Relaxed structures: GaTaO4

In GaTaO4, one O atom in 16 (next to 2 Ga and 1 Ta) was replaced by H, C or Br. All runs used one cell of 24 atoms, in which the atoms and the lattice relaxed.

GaTaO4 (P2/c), relaxed in r2SCAN+D3(BJ)-ATM:
{"group": "P2/c", "cell": {"a": 4.588, "b": 5.564, "c": 4.958, "beta": 90.59}, "sites": [["Ga", "2e", 0, 0.1618, 0.75], ["O", "4g", 0.2291, 0.1134, 0.421], ["O", "4g", 0.2714, 0.3864, 0.9193], ["Ta", "2f", 0.5, 0.3199, 0.25]]}

H substituting for O (next to 2 Ga and 1 Ta) in GaTaO4 (P2/c), 1 in 16, spin-polarized, relaxed in r2SCAN:
24
Lattice="-4.5716 -0.0594 -5.0275 4.5935 -0.0122 -4.9664 4.5536 -5.5393 -0.0101" pbc="T T T"
Ga 0.012 -1.013 -8.796
Ta 2.295 -3.823 -8.742
O 1.28 -2.143 -7.935
H 5.609 -4.82 -7.749
O 3.35 -3.477 -7.097
O -0.97 -0.693 -7.126
Ga 4.601 -4.686 -6.233
Ta 2.241 -1.909 -6.2
O 1.151 -3.492 -5.495
O 5.835 -3.434 -5.365
O -3.505 -0.706 -5.427
O 1.059 -0.665 -5.392
O 3.503 -4.934 -4.62
O -1.237 -2.181 -4.638
O 3.403 -2.163 -4.591
O 8.153 -4.928 -4.505
Ta 2.302 -3.678 -3.841
Ga -0.052 -0.906 -3.73
O 5.605 -4.925 -2.916
O 1.232 -2.154 -2.922
O 3.299 -3.425 -2.076
O -1.102 -0.659 -2.108
Ga 4.508 -4.71 -1.275
Ta 2.333 -1.81 -1.268

H substituting for O (next to 2 Ga and 1 Ta) in GaTaO4 (P2/c), 1 in 16, spin-polarized, relaxed in PBEsol:
24
Lattice="-4.5764 -0.0486 -5.0297 4.5955 -0.0119 -4.9661 4.5633 -5.5458 -0.0026" pbc="T T T"
Ga 0.03 -0.977 -8.783
Ta 2.299 -3.806 -8.736
O 1.282 -2.143 -7.929
H 5.614 -4.833 -7.765
O 3.354 -3.471 -7.09
O -0.978 -0.689 -7.12
Ga 4.606 -4.692 -6.229
Ta 2.245 -1.911 -6.197
O 1.157 -3.495 -5.477
O 5.843 -3.436 -5.364
O -3.502 -0.694 -5.432
O 1.058 -0.667 -5.392
O 3.506 -4.929 -4.61
O -1.239 -2.18 -4.64
O 3.42 -2.156 -4.577
O 8.161 -4.927 -4.496
Ta 2.32 -3.647 -3.85
Ga -0.054 -0.899 -3.731
O 5.614 -4.93 -2.914
O 1.227 -2.162 -2.919
O 3.295 -3.436 -2.089
O -1.103 -0.658 -2.106
Ga 4.511 -4.72 -1.272
Ta 2.326 -1.82 -1.264

H substituting for O (next to 2 Ga and 1 Ta) in GaTaO4 (P2/c), 1 in 16, spin-polarized, relaxed in r2SCAN+D3(BJ)-ATM:
24
Lattice="-4.5615 -0.0565 -5.0186 4.5871 -0.0133 -4.961 4.5478 -5.53 -0.0108" pbc="T T T"
Ga 0.017 -1.007 -8.782
Ta 2.296 -3.814 -8.73
O 1.281 -2.139 -7.923
H 5.605 -4.817 -7.741
O 3.351 -3.467 -7.087
O -0.965 -0.686 -7.116
Ga 4.597 -4.678 -6.226
Ta 2.242 -1.904 -6.19
O 1.15 -3.482 -5.488
O 5.825 -3.426 -5.36
O -3.496 -0.699 -5.417
O 1.062 -0.659 -5.383
O 3.5 -4.928 -4.616
O -1.23 -2.176 -4.63
O 3.4 -2.161 -4.584
O 8.141 -4.921 -4.502
Ta 2.298 -3.678 -3.833
Ga -0.049 -0.903 -3.725
O 5.599 -4.92 -2.911
O 1.228 -2.152 -2.918
O 3.296 -3.418 -2.073
O -1.1 -0.654 -2.106
Ga 4.502 -4.701 -1.274
Ta 2.329 -1.806 -1.268

C substituting for O (next to 2 Ga and 1 Ta) in GaTaO4 (P2/c), 1 in 16, relaxed in r2SCAN:
24
Lattice="-4.4428 0.0772 -4.9577 4.6565 -0.0209 -5.0738 4.61 -5.78 -0.0261" pbc="T T T"
O 4.142 -4.741 -9.247
Ta 2.514 -3.772 -8.738
Ga 0.305 -1.059 -8.65
C 5.362 -4.978 -8.364
O 1.423 -2.31 -7.868
O 3.485 -3.435 -7.061
O -0.921 -0.764 -7.032
Ga 4.721 -4.86 -6.395
Ta 2.476 -1.831 -6.231
O 5.976 -3.625 -5.453
O 1.413 -3.481 -5.467
O 1.234 -0.627 -5.438
O 3.67 -5.071 -4.683
O 3.47 -2.181 -4.595
O -1.177 -2.096 -4.526
Ta 2.444 -3.904 -3.804
Ga 0.113 -0.869 -3.802
O 5.745 -5.135 -2.991
O 1.304 -2.216 -2.977
O 3.342 -3.662 -2.089
O -1.084 -0.563 -2.1
Ga 4.722 -4.865 -1.343
Ta 2.23 -1.913 -1.28
O 0.972 -0.727 -0.559

C substituting for O (next to 2 Ga and 1 Ta) in GaTaO4 (P2/c), 1 in 16, relaxed in PBEsol:
24
Lattice="-4.4504 0.0887 -4.9674 4.6485 -0.0295 -5.0696 4.6225 -5.7926 -0.0171" pbc="T T T"
O 4.146 -4.725 -9.221
Ta 2.513 -3.761 -8.739
Ga 0.309 -1.063 -8.643
C 5.34 -4.976 -8.387
O 1.412 -2.323 -7.856
O 3.483 -3.436 -7.062
O -0.926 -0.769 -7.034
Ga 4.729 -4.874 -6.4
Ta 2.473 -1.847 -6.222
O 1.413 -3.484 -5.463
O 5.974 -3.634 -5.446
O 1.232 -0.629 -5.442
O 3.672 -5.074 -4.681
O 3.467 -2.195 -4.585
O -1.188 -2.084 -4.53
Ta 2.457 -3.903 -3.798
Ga 0.112 -0.867 -3.805
O 5.755 -5.152 -2.987
O 1.305 -2.231 -2.978
O 3.338 -3.673 -2.077
O -1.089 -0.564 -2.109
Ga 4.734 -4.878 -1.343
Ta 2.221 -1.926 -1.277
O 0.965 -0.73 -0.563

C substituting for O (next to 2 Ga and 1 Ta) in GaTaO4 (P2/c), 1 in 16, relaxed in r2SCAN+D3(BJ)-ATM:
24
Lattice="-4.4354 0.0723 -4.9459 4.6488 -0.0196 -5.0618 4.5985 -5.7666 -0.0282" pbc="T T T"
O 4.135 -4.738 -9.235
Ta 2.504 -3.773 -8.718
Ga 0.308 -1.059 -8.637
C 5.354 -4.968 -8.346
O 1.417 -2.311 -7.85
O 3.48 -3.429 -7.046
O -0.921 -0.76 -7.021
Ga 4.713 -4.85 -6.382
Ta 2.47 -1.828 -6.217
O 1.408 -3.473 -5.454
O 5.961 -3.616 -5.442
O 1.232 -0.622 -5.424
O 3.661 -5.065 -4.675
O 3.464 -2.178 -4.585
O -1.174 -2.097 -4.515
Ta 2.438 -3.898 -3.794
Ga 0.11 -0.87 -3.792
O 5.731 -5.126 -2.98
O 1.299 -2.212 -2.971
O 3.336 -3.649 -2.08
O -1.087 -0.558 -2.1
Ga 4.708 -4.853 -1.335
Ta 2.23 -1.908 -1.278
O 0.966 -0.728 -0.554

Br substituting for O (next to 2 Ga and 1 Ta) in GaTaO4 (P2/c), 1 in 16, relaxed in r2SCAN:
24
Lattice="-4.7273 -0.4234 -5.0776 4.7527 0.1254 -5.0166 4.3984 -5.61 -0.1434" pbc="T T T"
Ta 2.161 -4.117 -8.808
O 1.133 -2.445 -8.125
Br 5.653 -5.229 -8.022
O -1.265 -1.186 -7.356
O 3.232 -3.716 -7.154
Ta 2.173 -1.971 -6.496
Ga 4.579 -4.595 -5.995
O 1.112 -3.618 -5.544
O 5.866 -3.356 -5.422
O 0.941 -0.842 -5.385
O 8.118 -4.817 -4.764
O -1.458 -2.536 -4.767
O 3.391 -2.145 -4.798
O 3.417 -5.082 -4.613
Ta 2.362 -3.569 -3.988
Ga 4.524 -0.891 -3.981
Ga -0.25 -1.29 -3.909
O 1.179 -2.29 -3.012
O 5.619 -4.76 -2.942
O -1.155 -1.175 -2.269
O 3.29 -3.485 -2.183
Ga 4.642 -4.506 -1.273
Ta 2.29 -1.816 -1.348
O 0.988 -0.613 -0.542

Br substituting for O (next to 2 Ga and 1 Ta) in GaTaO4 (P2/c), 1 in 16, relaxed in PBEsol:
24
Lattice="-4.7333 -0.4134 -5.0826 4.7426 0.1227 -5.0065 4.4042 -5.6185 -0.132" pbc="T T T"
Ta 2.163 -4.1 -8.794
O 1.118 -2.443 -8.115
Br 5.64 -5.249 -8.009
O -1.28 -1.187 -7.357
O 3.228 -3.705 -7.144
Ta 2.163 -1.969 -6.506
Ga 4.58 -4.592 -5.976
O 1.116 -3.614 -5.525
O 5.869 -3.344 -5.409
O 0.945 -0.84 -5.382
O 8.116 -4.82 -4.753
O -1.461 -2.536 -4.76
O 3.374 -2.168 -4.802
O 3.413 -5.091 -4.589
Ta 2.356 -3.575 -3.967
Ga 4.5 -0.895 -3.977
Ga -0.247 -1.282 -3.907
O 1.168 -2.3 -2.997
O 5.621 -4.761 -2.932
O -1.156 -1.156 -2.262
O 3.283 -3.496 -2.182
Ga 4.648 -4.514 -1.264
Ta 2.282 -1.831 -1.335
O 0.987 -0.618 -0.544

Br substituting for O (next to 2 Ga and 1 Ta) in GaTaO4 (P2/c), 1 in 16, relaxed in r2SCAN+D3(BJ)-ATM:
24
Lattice="-4.7145 -0.4013 -5.0655 4.7459 0.124 -5.0108 4.4022 -5.5925 -0.1348" pbc="T T T"
Ga -0.181 -1.293 -9.039
Ta 2.167 -4.098 -8.791
O 1.143 -2.43 -8.105
Br 5.658 -5.203 -7.996
O -1.245 -1.149 -7.338
O 3.235 -3.687 -7.139
Ta 2.175 -1.945 -6.473
Ga 4.568 -4.569 -5.985
O -3.715 -1.012 -5.597
O 1.11 -3.598 -5.54
O 5.865 -3.343 -5.412
O 0.95 -0.825 -5.367
O 8.113 -4.81 -4.758
O 3.402 -2.135 -4.791
O -1.44 -2.51 -4.745
O 3.41 -5.062 -4.606
Ta 2.354 -3.547 -3.985
Ga -0.238 -1.258 -3.883
O 1.182 -2.272 -2.999
O 5.608 -4.769 -2.946
O 3.292 -3.466 -2.177
O -1.142 -1.137 -2.245
Ga 4.631 -4.509 -1.279
Ta 2.304 -1.808 -1.338
